Relaxed structures: Fm-3m TiN(100) on F-43m NbFeSb(100)

4 cells of TiN(100) on 2 of NbFeSb(100), with [01-1] along [001]; the film is strained by −1.3% and −1.3% in the plane and +0.7% along its normal. The learned potential PET-MAD placed the film on the substrate, for up to three pairs of terminations. DFT then relaxed up to 6 Å on each side of the interface, with the rest of the substrate held and the rest of the film rigid, and the same atoms of each slab alone.

The interface (16 Fe, 24 N, 16 Nb, 16 Sb and 24 Ti atoms), relaxed in r2SCAN+rVV10:
96
Lattice="4.1792 4.1792 0 -4.1792 4.1792 0 0 0 50.4" pbc="T T F"
Fe 2.088 4.177 7.362
Sb -3.957 4.183 8.363
Sb -0.227 4.181 8.363
Nb 2.089 2.289 8.68
Nb 2.086 6.068 8.683
Fe -0.003 2.09 10.042
Fe 0 6.269 10.042
Sb 2.089 2.095 11.54
Nb -4.173 4.179 11.454
Nb -0.007 4.179 11.455
Sb 2.09 6.265 11.541
Fe -2.09 4.179 12.979
Fe 2.09 4.179 12.979
Sb 0 0 14.457
Nb -2.09 2.09 14.457
Nb 2.09 2.09 14.457
Sb 0 4.179 14.457
Fe 0 2.09 15.934
Fe 0 6.269 15.934
Nb 0 0 17.412
Sb -2.09 2.09 17.412
Sb 2.09 2.09 17.412
Nb 0 4.179 17.412
Fe -2.09 4.179 18.89
Fe 2.09 4.179 18.89
Sb 0 0 20.367
Nb -2.09 2.09 20.367
Nb 2.09 2.09 20.367
Sb 0 4.179 20.367
Fe 0 2.09 21.845
Fe 0 6.269 21.845
Nb 0 0 23.322
Sb -2.09 2.09 23.322
Sb 2.09 2.09 23.322
Nb 0 4.179 23.322
Fe -2.09 4.179 24.8
Fe 2.09 4.179 24.8
Sb 0.002 4.18 26.249
Sb 4.176 4.18 26.249
Nb 2.088 2.093 26.307
Nb 2.088 6.267 26.307
Fe -0.003 2.091 27.758
Fe -0.003 6.27 27.758
Nb -4.066 4.181 29.149
Nb -0.122 4.181 29.15
Sb 2.086 2.225 29.331
Sb 2.086 6.138 29.332
Fe -2.096 4.182 30.554
Ti 2.079 2.103 32.288
Ti 2.079 6.261 32.288
N -0.01 2.093 32.407
N -2.1 4.182 32.392
Ti 0.034 4.182 32.356
N 2.08 4.182 32.354
Ti 4.125 4.183 32.355
N -0.01 6.272 32.407
N 2.079 2.088 34.43
Ti -2.1 4.183 34.418
N -0.012 4.182 34.433
N 4.17 4.182 34.433
N 2.079 6.277 34.431
Ti -0.011 2.093 34.488
Ti 2.079 4.183 34.497
Ti -0.011 6.272 34.488
N -0.011 2.093 36.62
Ti 2.079 2.103 36.59
N -2.1 4.183 36.587
Ti -0.011 4.183 36.58
N 2.079 4.183 36.612
Ti 4.169 4.183 36.581
N -0.011 6.272 36.62
Ti 2.079 6.262 36.591
Ti -0.01 2.094 38.743
N 2.08 2.093 38.71
Ti -2.1 4.184 38.743
N -0.009 4.183 38.71
Ti 2.079 4.184 38.743
N 4.17 4.183 38.71
Ti -0.01 6.273 38.743
N 2.08 6.272 38.71
Ti 2.077 2.091 40.829
Ti -0.013 4.181 40.829
Ti 4.167 4.181 40.829
Ti 2.077 6.271 40.829
N -0.011 2.091 40.85
N -2.1 4.181 40.85
N 2.079 4.181 40.85
N -0.011 6.271 40.85
Ti -0.01 2.091 42.844
Ti -2.1 4.181 42.844
Ti 2.079 4.181 42.844
Ti -0.01 6.27 42.844
N 2.08 2.093 43.041
N -0.01 4.183 43.041
N 4.169 4.183 43.041
N 2.08 6.272 43.041

The strained slab of Fm-3m TiN(100) alone (24 N and 24 Ti atoms), relaxed in r2SCAN+rVV10:
48
Lattice="4.1792 4.1792 0 -4.1792 4.1792 0 0 0 24" pbc="T T F"
N -0.014 2.094 6.643
N -2.103 4.183 6.643
N 2.076 4.183 6.643
N -0.014 6.273 6.643
Ti 2.076 2.094 6.824
Ti -0.014 4.183 6.824
Ti 4.165 4.183 6.824
Ti 2.076 6.273 6.824
Ti -0.014 2.094 8.845
N 2.076 2.094 8.806
Ti -2.103 4.184 8.846
N -0.014 4.184 8.806
Ti 2.076 4.184 8.846
N 4.165 4.184 8.806
Ti -0.014 6.274 8.846
N 2.076 6.273 8.806
Ti 2.076 2.094 10.902
Ti -0.013 4.184 10.902
Ti 4.166 4.184 10.902
Ti 2.076 6.273 10.902
N -0.013 2.095 10.967
N -2.103 4.184 10.967
N 2.076 4.184 10.967
N -0.013 6.274 10.967
N 2.077 2.094 13.048
N -0.013 4.184 13.048
N 4.166 4.184 13.048
N 2.077 6.274 13.048
Ti -0.014 2.095 13.081
Ti -2.103 4.185 13.081
Ti 2.076 4.185 13.081
Ti -0.014 6.275 13.081
N -0.014 2.092 15.188
Ti 2.074 2.093 15.166
N -2.104 4.182 15.188
Ti -0.016 4.182 15.166
N 2.075 4.182 15.188
Ti 4.163 4.182 15.166
N -0.014 6.272 15.188
Ti 2.074 6.272 15.166
Ti -0.014 2.092 17.181
Ti -2.103 4.182 17.181
Ti 2.076 4.182 17.181
Ti -0.014 6.271 17.181
N 2.076 2.094 17.379
N -0.013 4.184 17.379
N 4.166 4.184 17.379
N 2.076 6.274 17.379
